Relaxed structures from a DFT study of the ligand transfer F* + Hhfac → hfac* + HF, which hands hfac to a top Si atom (originally bonded to 3 O and 1 F) on α-cristobalite SiO2(101) with 4.9 F per nm²

They can include metastable forms and reference structures, such as a clean host or a free molecule. Learned potentials proposed many of the starting structures, and made any amorphous part.

A slab (C5F14H10O58Si32), relaxed in r2SCAN+rVV10 with the first 40 atoms held:
119
Lattice="12.8567 0 0 -2.0524 12.6918 0 0 0 25" pbc="T T F"
H 7.08 2.814 6
H 3.353 5.987 6
H -0.375 9.16 6
H 8.755 12.333 6
H 1.73 0.184 6.474
H 10.859 3.357 6.474
H 7.132 6.53 6.474
H 3.405 9.703 6.474
O 5.86 1.102 7.332
O 2.133 4.275 7.332
O 11.262 7.448 7.332
O 7.535 10.621 7.332
Si 6.589 2.542 7.355
Si 2.862 5.715 7.355
Si -0.866 8.888 7.355
Si 8.264 12.061 7.355
Si 2.254 0.295 7.843
O 9.267 0.518 7.774
Si 11.383 3.467 7.843
O 5.539 3.691 7.774
Si 7.656 6.64 7.843
O 1.812 6.864 7.774
Si 3.929 9.813 7.843
O 10.941 10.037 7.774
O 0 2.816 7.898
O 9.129 5.989 7.898
O 5.402 9.162 7.898
O 1.675 12.335 7.898
Si 5.232 0.017 8.345
O 2.383 1.84 8.29
Si 1.505 3.19 8.345
O 11.512 5.013 8.29
Si 10.634 6.363 8.345
O 7.785 8.186 8.29
Si 6.907 9.536 8.345
O 4.058 11.358 8.29
O 7.806 2.577 8.414
O 4.078 5.75 8.414
O 0.351 8.923 8.414
O 9.481 12.096 8.414
Si 9.104 1.719 8.845
Si 5.377 4.892 8.842
Si 1.649 8.064 8.848
Si 10.779 11.237 8.845
O 10.407 2.674 8.866
O 6.68 5.847 8.866
O 2.953 9.02 8.865
O -0.775 12.193 8.865
O 5.256 0.646 9.835
O 1.535 3.82 9.832
O 10.663 6.992 9.833
O 6.941 10.171 9.83
O 8.902 1.125 10.33
O 5.179 4.293 10.326
O 1.452 7.47 10.334
O 10.579 10.643 10.331
Si 4.703 0.373 11.326
O 0.234 2.115 11.319
Si 0.979 3.549 11.321
O 9.373 5.283 11.324
Si 10.113 6.72 11.325
O 5.645 8.452 11.298
Si 6.382 9.89 11.316
O 1.907 11.631 11.325
O 3.659 1.528 11.745
O -0.064 4.709 11.727
O 9.066 7.877 11.734
O 5.334 11.044 11.73
Si 9.513 1.275 11.82
Si 5.795 4.447 11.811
Si 2.057 7.625 11.828
Si -1.67 10.8 11.822
O 10.983 0.614 11.886
O 7.265 3.791 11.887
O 3.532 6.975 11.895
O -0.203 10.136 11.898
O 9.661 2.828 12.238
O 5.931 6.001 12.229
O 2.202 9.181 12.235
O -1.523 12.354 12.233
Si 12.49 0.995 12.306
Si 8.772 4.164 12.314
Si 5.043 7.339 12.294
Si 1.306 10.511 12.314
O 5.922 0.41 12.383
O 2.194 3.587 12.38
O 11.326 6.763 12.385
O 7.591 9.927 12.384
O 8.529 0.5 12.831
Si 3.497 2.743 12.797
O 4.813 3.669 12.822
Si -0.228 5.908 12.797
O 1.07 6.854 12.836
Si 8.9 9.084 12.794
O 10.197 10.033 12.834
Si 5.173 12.251 12.792
F 12.523 1.555 13.774
F 8.814 4.726 13.78
F 5.129 7.919 13.758
F 1.345 11.074 13.781
F 3.303 2.175 14.244
F -0.451 5.306 14.225
F 8.691 8.499 14.232
F 4.967 11.661 14.229
H 5.038 4.85 14.822
O 3.589 5.549 14.819
O 5.965 4.804 15.222
F 2.511 8.241 15.176
C 3.716 6.312 15.787
F 1.377 6.596 16.016
C 2.533 7.251 16.088
C 5.962 5.643 16.222
F 8.171 6.412 16.158
C 4.889 6.405 16.586
C 7.309 5.732 16.921
F 7.81 4.514 17.14
F 2.629 7.812 17.3
H 4.951 7.08 17.423
F 7.2 6.363 18.096

A slab (C5F14H10O58Si32), relaxed in r2SCAN+rVV10 with the first 40 atoms held:
119
Lattice="12.8567 0 0 -2.0524 12.6918 0 0 0 25" pbc="T T F"
H 7.08 2.814 6
H 3.353 5.987 6
H -0.375 9.16 6
H 8.755 12.333 6
H 1.73 0.184 6.474
H 10.859 3.357 6.474
H 7.132 6.53 6.474
H 3.405 9.703 6.474
O 5.86 1.102 7.332
O 2.133 4.275 7.332
O 11.262 7.448 7.332
O 7.535 10.621 7.332
Si 6.589 2.542 7.355
Si 2.862 5.715 7.355
Si -0.866 8.888 7.355
Si 8.264 12.061 7.355
Si 2.254 0.295 7.843
O 9.267 0.518 7.774
Si 11.383 3.467 7.843
O 5.539 3.691 7.774
Si 7.656 6.64 7.843
O 1.812 6.864 7.774
Si 3.929 9.813 7.843
O 10.941 10.037 7.774
O 0 2.816 7.898
O 9.129 5.989 7.898
O 5.402 9.162 7.898
O 1.675 12.335 7.898
Si 5.232 0.017 8.345
O 2.383 1.84 8.29
Si 1.505 3.19 8.345
O 11.512 5.013 8.29
Si 10.634 6.363 8.345
O 7.785 8.186 8.29
Si 6.907 9.536 8.345
O 4.058 11.358 8.29
O 7.806 2.577 8.414
O 4.078 5.75 8.414
O 0.351 8.923 8.414
O 9.481 12.096 8.414
Si 9.104 1.719 8.845
Si 5.377 4.892 8.844
Si 1.651 8.065 8.848
Si 10.779 11.238 8.846
O 10.407 2.674 8.865
O 6.681 5.846 8.865
O 2.952 9.022 8.864
O -0.774 12.192 8.865
O 5.251 0.64 9.837
O 1.538 3.819 9.832
O 10.659 6.992 9.833
O 6.939 10.172 9.83
O 8.899 1.125 10.33
O 5.174 4.295 10.328
O 1.465 7.471 10.335
O 10.575 10.647 10.332
Si 4.691 0.376 11.328
O 0.216 2.106 11.295
Si 0.961 3.54 11.311
O 9.338 5.286 11.306
Si 10.086 6.719 11.315
O 5.615 8.462 11.281
Si 6.365 9.893 11.311
O 1.885 11.638 11.333
O 3.658 1.546 11.736
O -0.091 4.699 11.701
O 9.047 7.883 11.721
O 5.325 11.057 11.718
Si 9.499 1.282 11.824
Si 5.775 4.461 11.82
Si 2.053 7.627 11.837
Si -1.687 10.802 11.829
O 10.967 0.619 11.905
O 7.239 3.787 11.908
O 3.525 6.978 11.939
O -0.219 10.139 11.913
O 9.646 2.838 12.233
O 5.933 6.017 12.215
O 2.181 9.183 12.249
O -1.541 12.357 12.244
Si 12.477 1.001 12.306
Si 8.749 4.17 12.307
Si 5.045 7.354 12.306
Si 1.289 10.517 12.326
O 5.904 0.409 12.391
O 2.159 3.576 12.389
O 11.294 6.749 12.384
O 7.567 9.921 12.388
O 8.509 0.513 12.832
Si 3.484 2.756 12.793
O 4.777 3.705 12.83
Si -0.251 5.9 12.768
O 1.046 6.842 12.819
Si 8.879 9.081 12.792
O 10.174 10.033 12.831
Si 5.161 12.253 12.791
F 12.53 1.593 13.761
F 8.806 4.744 13.77
F 5.168 7.947 13.754
F 1.334 11.083 13.792
F 3.283 2.165 14.235
F -0.458 5.287 14.2
F 8.682 8.482 14.226
F 4.961 11.654 14.224
F 2.822 7.623 15.079
O 2.519 4.998 15.222
H 1.978 3.448 15.619
F 0.751 7.757 15.71
C 1.827 5.66 16
C 1.945 7.199 15.984
O 1.335 2.918 16.168
C 0.69 3.769 16.92
C 0.888 5.116 16.925
F 11.638 2.415 17.042
F 2.332 7.644 17.19
H 0.304 5.755 17.567
C -0.343 3.087 17.798
F 11.838 3.973 18.536
F 0.246 2.215 18.625

A slab (C5F14H10O58Si32), relaxed in r2SCAN+rVV10 with the first 40 atoms held:
119
Lattice="12.8567 0 0 -2.0524 12.6918 0 0 0 25" pbc="T T F"
H 7.08 2.814 6
H 3.353 5.987 6
H -0.375 9.16 6
H 8.755 12.333 6
H 1.73 0.184 6.474
H 10.859 3.357 6.474
H 7.132 6.53 6.474
H 3.405 9.703 6.474
O 5.86 1.102 7.332
O 2.133 4.275 7.332
O 11.262 7.448 7.332
O 7.535 10.621 7.332
Si 6.589 2.542 7.355
Si 2.862 5.715 7.355
Si -0.866 8.888 7.355
Si 8.264 12.061 7.355
Si 2.254 0.295 7.843
O 9.267 0.518 7.774
Si 11.383 3.467 7.843
O 5.539 3.691 7.774
Si 7.656 6.64 7.843
O 1.812 6.864 7.774
Si 3.929 9.813 7.843
O 10.941 10.037 7.774
O 0 2.816 7.898
O 9.129 5.989 7.898
O 5.402 9.162 7.898
O 1.675 12.335 7.898
Si 5.232 0.017 8.345
O 2.383 1.84 8.29
Si 1.505 3.19 8.345
O 11.512 5.013 8.29
Si 10.634 6.363 8.345
O 7.785 8.186 8.29
Si 6.907 9.536 8.345
O 4.058 11.358 8.29
O 7.806 2.577 8.414
O 4.078 5.75 8.414
O 0.351 8.923 8.414
O 9.481 12.096 8.414
Si 9.103 1.718 8.845
Si 5.376 4.892 8.844
Si 1.651 8.064 8.847
Si 10.779 11.238 8.845
O 10.408 2.673 8.866
O 6.681 5.846 8.865
O 2.952 9.022 8.864
O -0.774 12.193 8.866
O 5.251 0.643 9.836
O 1.535 3.818 9.833
O 10.661 6.993 9.833
O 6.938 10.169 9.832
O 8.898 1.125 10.329
O 5.174 4.293 10.327
O 1.468 7.468 10.334
O 10.576 10.646 10.331
Si 4.693 0.382 11.327
O 0.221 2.111 11.31
Si 0.965 3.545 11.316
O 9.338 5.286 11.302
Si 10.084 6.719 11.314
O 5.607 8.467 11.293
Si 6.364 9.894 11.314
O 1.883 11.647 11.333
O 3.66 1.552 11.737
O -0.084 4.706 11.711
O 9.045 7.883 11.717
O 5.328 11.063 11.718
Si 9.502 1.282 11.821
Si 5.779 4.462 11.817
Si 2.054 7.633 11.836
Si -1.685 10.801 11.826
O 10.97 0.618 11.896
O 7.243 3.786 11.902
O 3.522 6.976 11.948
O -0.217 10.138 11.909
O 9.651 2.838 12.229
O 5.937 6.019 12.209
O 2.19 9.192 12.233
O -1.538 12.355 12.242
Si 12.478 0.998 12.309
Si 8.752 4.169 12.304
Si 5.043 7.351 12.313
Si 1.292 10.52 12.321
O 5.907 0.415 12.389
O 2.167 3.587 12.389
O 11.287 6.746 12.388
O 7.568 9.922 12.389
O 8.513 0.516 12.833
Si 3.49 2.762 12.793
O 4.786 3.707 12.831
Si -0.251 5.909 12.772
O 1.034 6.868 12.82
Si 8.88 9.081 12.79
O 10.176 10.032 12.829
Si 5.163 12.259 12.791
F 12.519 1.576 13.77
F 8.808 4.741 13.767
F 5.171 7.93 13.767
F 1.335 11.078 13.79
F 3.284 2.182 14.238
F -0.447 5.307 14.211
F 8.686 8.48 14.224
F 4.961 11.661 14.224
F 2.707 7.879 14.996
O 2.603 5.186 15.161
H 1.911 3.704 15.431
O 1.229 3.18 15.947
C 2.016 5.846 16.027
C 2.395 7.335 16.173
F 1.395 8.051 16.708
C 0.698 4.011 16.8
F 11.526 2.84 16.879
C 1.038 5.327 16.922
F 3.461 7.444 16.98
H 0.547 5.956 17.645
C -0.37 3.354 17.654
F 0.159 2.358 18.376
F 11.927 4.228 18.495

A slab (C5F13H9O58Si32), relaxed in r2SCAN+rVV10 with the first 40 atoms held:
117
Lattice="12.8567 0 0 -2.0524 12.6918 0 0 0 25" pbc="T T F"
H 7.08 2.814 6
H 3.353 5.987 6
H -0.375 9.16 6
H 8.755 12.333 6
H 1.73 0.184 6.474
H 10.859 3.357 6.474
H 7.132 6.53 6.474
H 3.405 9.703 6.474
O 5.86 1.102 7.332
O 2.133 4.275 7.332
O 11.262 7.448 7.332
O 7.535 10.621 7.332
Si 6.589 2.542 7.355
Si 2.862 5.715 7.355
Si -0.866 8.888 7.355
Si 8.264 12.061 7.355
Si 2.254 0.295 7.843
O 9.267 0.518 7.774
Si 11.383 3.467 7.843
O 5.539 3.691 7.774
Si 7.656 6.64 7.843
O 1.812 6.864 7.774
Si 3.929 9.813 7.843
O 10.941 10.037 7.774
O 0 2.816 7.898
O 9.129 5.989 7.898
O 5.402 9.162 7.898
O 1.675 12.335 7.898
Si 5.232 0.017 8.345
O 2.383 1.84 8.29
Si 1.505 3.19 8.345
O 11.512 5.013 8.29
Si 10.634 6.363 8.345
O 7.785 8.186 8.29
Si 6.907 9.536 8.345
O 4.058 11.358 8.29
O 7.806 2.577 8.414
O 4.078 5.75 8.414
O 0.351 8.923 8.414
O 9.481 12.096 8.414
Si 9.102 1.718 8.845
Si 5.378 4.894 8.84
Si 1.648 8.063 8.842
O 10.407 2.672 8.866
O 6.68 5.849 8.865
O 2.952 9.019 8.866
Si 10.78 11.236 8.85
O -0.774 12.194 8.863
O 5.258 0.652 9.832
O 1.548 3.814 9.839
O 10.661 6.985 9.837
O 6.934 10.169 9.833
O 8.873 1.129 10.327
O 5.182 4.298 10.323
O 1.442 7.446 10.317
O 10.606 10.636 10.337
Si 4.696 0.38 11.317
O 0.19 2.127 11.284
Si 0.962 3.542 11.318
O 9.343 5.299 11.338
Si 10.102 6.726 11.328
O 5.611 8.475 11.306
Si 6.371 9.901 11.321
O 1.879 11.649 11.304
O 3.671 1.551 11.744
O -0.059 4.725 11.717
O 9.072 7.9 11.727
O 5.333 11.063 11.734
Si 9.489 1.284 11.814
Si 5.783 4.475 11.812
Si 2.056 7.615 11.802
Si -1.677 10.827 11.842
O 10.95 0.607 11.858
O 7.24 3.792 11.913
O 3.523 6.949 11.884
O -0.207 10.167 11.97
O 9.647 2.838 12.224
O 5.944 6.03 12.212
O 2.211 9.178 12.169
O -1.551 12.389 12.209
Si 12.448 1.016 12.29
Si 8.752 4.169 12.322
Si 5.028 7.349 12.296
Si 1.326 10.511 12.3
O 5.896 0.399 12.392
O 2.148 3.545 12.419
O 11.316 6.76 12.391
O 7.576 9.927 12.391
O 8.503 0.527 12.838
Si 3.493 2.756 12.801
O 4.757 3.744 12.811
Si -0.229 5.918 12.792
O 1.067 6.871 12.83
Si 8.895 9.097 12.798
O 10.179 10.061 12.841
Si 5.161 12.262 12.802
F 12.418 1.638 13.73
F 8.798 4.718 13.794
F 5.061 7.909 13.764
F 1.496 11.033 13.777
F -0.423 5.318 14.225
F 8.692 8.495 14.23
F 4.952 11.677 14.241
O 3.282 2.171 14.308
F 6.194 2.191 14.712
O 1.543 0.073 14.901
C 3.972 1.663 15.323
C 5.261 2.396 15.668
F 5.047 3.715 15.745
C 0.32 12.521 15.743
C 3.574 0.601 16.041
F -0.815 10.472 16.171
C 0.139 11.267 16.639
F 1.279 10.561 16.724
F 5.775 1.984 16.825
H 4.197 0.284 16.864
F -0.194 11.65 17.886
